Relaxed structures from a DFT study of interstitial C next to interstitial F in Si (Fd-3m)

They can include metastable forms, forms that only their symmetry keeps from distorting, and reference structures, such as a clean host or a free molecule. Many lattices were held, and may come from another functional. Learned potentials proposed many of the starting structures, and made any amorphous part.

A supercell with the defect (1 C, 1 F and 64 Si atoms, charge -1), relaxed in r2SCAN:
66
Lattice="10.8884 0 0 0 0 10.8885 0 -10.8885 0" pbc="T T T"
Si 3.306 -1.919 0.402
Si 0.873 -10.379 0.471
Si 6.1 -10.22 0.7
Si 8.928 -7.565 0.712
Si 3.392 -7.492 0.68
Si 6.135 -4.772 0.679
Si 0.696 -4.735 0.698
Si 8.852 -2.027 0.676
C 2.106 -0.689 0.998
Si 4.701 -3.336 1.911
Si 10.375 -9.009 1.994
Si 7.518 -6.16 2.035
Si 2.045 -6.126 2.044
Si 7.489 -0.68 2.045
Si 4.725 -8.859 2.059
Si 10.206 -3.371 2.058
Si 2.102 -0.772 2.748
F 3.254 -1.91 3.121
Si 8.867 -10.205 3.387
Si 0.683 -7.509 3.389
Si 6.113 -7.488 3.395
Si 8.84 -4.761 3.395
Si 3.4 -4.736 3.369
Si 6.09 -2.035 3.368
Si 3.447 -10.017 3.675
Si 0.471 -2.106 3.671
Si 7.501 -8.836 4.739
Si 4.755 -6.098 4.734
Si 10.202 -6.14 4.739
Si 7.455 -3.39 4.733
Si 2.013 -3.46 4.839
Si 4.813 -0.653 4.844
Si 2.006 -8.725 4.902
Si 10.083 -0.646 4.896
Si 6.175 -10.194 6.145
Si 8.841 -7.481 6.118
Si 0.666 -4.821 6.147
Si 6.116 -4.758 6.115
Si 0.654 -10.189 6.177
Si 3.42 -7.409 6.171
Si 8.763 -2.059 6.169
Si 3.397 -2.046 6.156
Si 4.794 -8.816 7.456
Si 10.182 -8.823 7.517
Si 2.044 -6.113 7.516
Si 7.481 -6.12 7.484
Si 4.767 -3.409 7.496
Si 10.178 -3.432 7.453
Si 2.039 -0.675 7.497
Si 7.475 -0.677 7.513
Si 3.432 -10.17 8.798
Si 3.41 -4.789 8.848
Si 0.639 -2.07 8.795
Si 6.149 -2.06 8.838
Si 8.813 -10.208 8.856
Si 0.667 -7.454 8.852
Si 6.135 -7.489 8.864
Si 8.847 -4.775 8.859
Si 2.063 -8.802 10.141
Si 2.019 -3.436 10.122
Si 10.183 -0.693 10.148
Si 4.822 -0.647 10.115
Si 7.483 -8.851 10.243
Si 4.774 -6.135 10.218
Si 10.213 -6.115 10.241
Si 7.499 -3.409 10.212

A supercell with the defect (1 C, 1 F and 64 Si atoms, charge -1), relaxed in HSE06:
66
Lattice="10.8884 0 0 0 0 10.8885 0 -10.8885 0" pbc="T T T"
Si 3.303 -1.917 0.403
Si 0.874 -10.383 0.471
Si 6.1 -10.221 0.699
Si 8.927 -7.565 0.712
Si 3.391 -7.493 0.679
Si 6.13 -4.77 0.681
Si 0.696 -4.736 0.697
Si 8.852 -2.028 0.676
C 2.104 -0.692 1
Si 4.695 -3.329 1.914
Si 10.376 -9.01 1.993
Si 7.517 -6.158 2.035
Si 2.045 -6.125 2.043
Si 7.49 -0.68 2.044
Si 4.725 -8.859 2.059
Si 10.208 -3.37 2.058
Si 2.105 -0.771 2.749
F 3.257 -1.906 3.125
Si 8.868 -10.206 3.388
Si 0.683 -7.51 3.389
Si 6.113 -7.488 3.393
Si 8.84 -4.761 3.394
Si 3.399 -4.735 3.369
Si 6.089 -2.034 3.369
Si 3.447 -10.017 3.677
Si 0.474 -2.103 3.672
Si 7.501 -8.837 4.738
Si 4.756 -6.097 4.733
Si 10.202 -6.139 4.738
Si 7.455 -3.391 4.732
Si 2.014 -3.457 4.838
Si 4.812 -0.654 4.843
Si 2.005 -8.723 4.902
Si 10.083 -0.646 4.897
Si 6.175 -10.195 6.145
Si 8.841 -7.481 6.118
Si 0.667 -4.82 6.145
Si 6.117 -4.759 6.114
Si 0.655 -10.19 6.178
Si 3.42 -7.408 6.171
Si 8.763 -2.059 6.168
Si 3.398 -2.046 6.157
Si 4.794 -8.817 7.456
Si 10.183 -8.823 7.517
Si 2.042 -6.112 7.516
Si 7.482 -6.121 7.483
Si 4.767 -3.409 7.496
Si 10.179 -3.432 7.452
Si 2.04 -0.675 7.498
Si 7.475 -0.678 7.513
Si 3.432 -10.171 8.8
Si 3.41 -4.79 8.847
Si 0.639 -2.071 8.796
Si 6.149 -2.059 8.838
Si 8.813 -10.208 8.855
Si 0.668 -7.454 8.851
Si 6.135 -7.489 8.863
Si 8.847 -4.775 8.859
Si 2.061 -8.803 10.141
Si 2.02 -3.436 10.121
Si 10.182 -0.693 10.147
Si 4.821 -0.649 10.116
Si 7.483 -8.851 10.242
Si 4.774 -6.135 10.217
Si 10.213 -6.115 10.24
Si 7.498 -3.41 10.212

A supercell with the defect (1 C, 1 F and 64 Si atoms, charge -1), relaxed in PBEsol:
66
Lattice="10.8884 0 0 0 0 10.8885 0 -10.8885 0" pbc="T T T"
Si 3.315 -1.921 0.403
Si 0.873 -10.372 0.467
Si 6.103 -10.221 0.701
Si 8.938 -7.572 0.719
Si 3.392 -7.491 0.679
Si 6.137 -4.777 0.685
Si 0.697 -4.738 0.698
Si 8.847 -2.027 0.674
C 2.122 -0.676 0.994
Si 4.699 -3.333 1.908
Si 10.386 -9.018 1.992
Si 7.522 -6.167 2.037
Si 2.046 -6.126 2.046
Si 10.202 -3.375 2.05
Si 7.49 -0.68 2.047
Si 4.722 -8.863 2.053
Si 2.088 -0.762 2.758
F 3.259 -1.916 3.123
Si 8.868 -10.201 3.385
Si 0.682 -7.51 3.388
Si 6.108 -7.493 3.392
Si 8.838 -4.76 3.395
Si 3.403 -4.733 3.366
Si 6.085 -2.036 3.367
Si 3.451 -10.008 3.682
Si 0.455 -2.115 3.673
Si 7.5 -8.835 4.736
Si 4.756 -6.097 4.73
Si 10.202 -6.138 4.736
Si 7.453 -3.389 4.73
Si 2.017 -3.457 4.833
Si 4.808 -0.658 4.842
Si 2.001 -8.718 4.911
Si 10.075 -0.64 4.9
Si 6.176 -10.197 6.14
Si 8.841 -7.481 6.116
Si 0.67 -4.822 6.143
Si 6.118 -4.761 6.113
Si 0.656 -10.193 6.178
Si 3.426 -7.406 6.173
Si 8.761 -2.062 6.17
Si 3.395 -2.046 6.156
Si 4.798 -8.82 7.454
Si 10.18 -8.824 7.515
Si 2.046 -6.11 7.517
Si 7.482 -6.122 7.484
Si 4.766 -3.411 7.493
Si 10.181 -3.434 7.451
Si 2.041 -0.675 7.501
Si 7.473 -0.678 7.514
Si 3.432 -10.168 8.801
Si 0.66 -7.45 8.848
Si 0.637 -2.069 8.798
Si 6.148 -2.066 8.837
Si 8.81 -10.206 8.856
Si 6.136 -7.492 8.866
Si 3.412 -4.788 8.851
Si 8.847 -4.775 8.859
Si 2.062 -8.793 10.137
Si 2.018 -3.435 10.125
Si 10.178 -0.692 10.15
Si 4.828 -0.644 10.114
Si 7.485 -8.848 10.249
Si 4.777 -6.135 10.22
Si 10.211 -6.114 10.243
Si 7.497 -3.412 10.212

A supercell with the defect (1 C, 1 F and 64 Si atoms, charge -1), relaxed in RPBE:
66
Lattice="10.8884 0 0 0 0 10.8885 0 -10.8885 0" pbc="T T T"
Si 3.314 -1.925 0.402
Si 0.866 -10.368 0.466
Si 6.101 -10.221 0.701
Si 8.933 -7.569 0.717
Si 3.392 -7.491 0.679
Si 6.139 -4.778 0.682
Si 0.696 -4.738 0.699
Si 8.848 -2.027 0.675
C 2.116 -0.676 0.989
Si 4.704 -3.339 1.906
Si 10.38 -9.013 1.991
Si 7.521 -6.165 2.035
Si 2.045 -6.127 2.045
Si 7.489 -0.68 2.047
Si 4.722 -8.861 2.055
Si 10.203 -3.374 2.053
Si 2.084 -0.754 2.753
F 3.259 -1.915 3.124
Si 8.868 -10.202 3.384
Si 0.681 -7.511 3.387
Si 6.111 -7.491 3.391
Si 8.84 -4.762 3.394
Si 3.405 -4.738 3.367
Si 6.091 -2.038 3.368
Si 3.452 -10.008 3.683
Si 0.459 -2.113 3.674
Si 7.501 -8.835 4.735
Si 4.758 -6.099 4.731
Si 10.202 -6.14 4.737
Si 7.455 -3.392 4.731
Si 2.017 -3.46 4.837
Si 4.814 -0.657 4.845
Si 2.001 -8.719 4.909
Si 10.077 -0.641 4.9
Si 6.177 -10.193 6.142
Si 8.841 -7.481 6.116
Si 0.667 -4.822 6.144
Si 6.118 -4.761 6.114
Si 0.655 -10.191 6.179
Si 3.424 -7.406 6.172
Si 8.761 -2.062 6.17
Si 3.397 -2.046 6.159
Si 4.796 -8.818 7.455
Si 10.18 -8.823 7.516
Si 2.045 -6.11 7.516
Si 7.482 -6.122 7.484
Si 4.767 -3.411 7.495
Si 10.179 -3.433 7.453
Si 2.04 -0.675 7.501
Si 7.473 -0.677 7.513
Si 3.432 -10.168 8.8
Si 0.662 -7.449 8.847
Si 0.638 -2.069 8.798
Si 6.149 -2.064 8.838
Si 8.81 -10.206 8.856
Si 6.136 -7.491 8.865
Si 3.412 -4.789 8.851
Si 8.848 -4.776 8.859
Si 2.062 -8.793 10.137
Si 2.017 -3.437 10.125
Si 10.177 -0.692 10.149
Si 4.826 -0.645 10.114
Si 7.484 -8.849 10.248
Si 4.776 -6.136 10.219
Si 10.211 -6.115 10.243
Si 7.499 -3.412 10.212
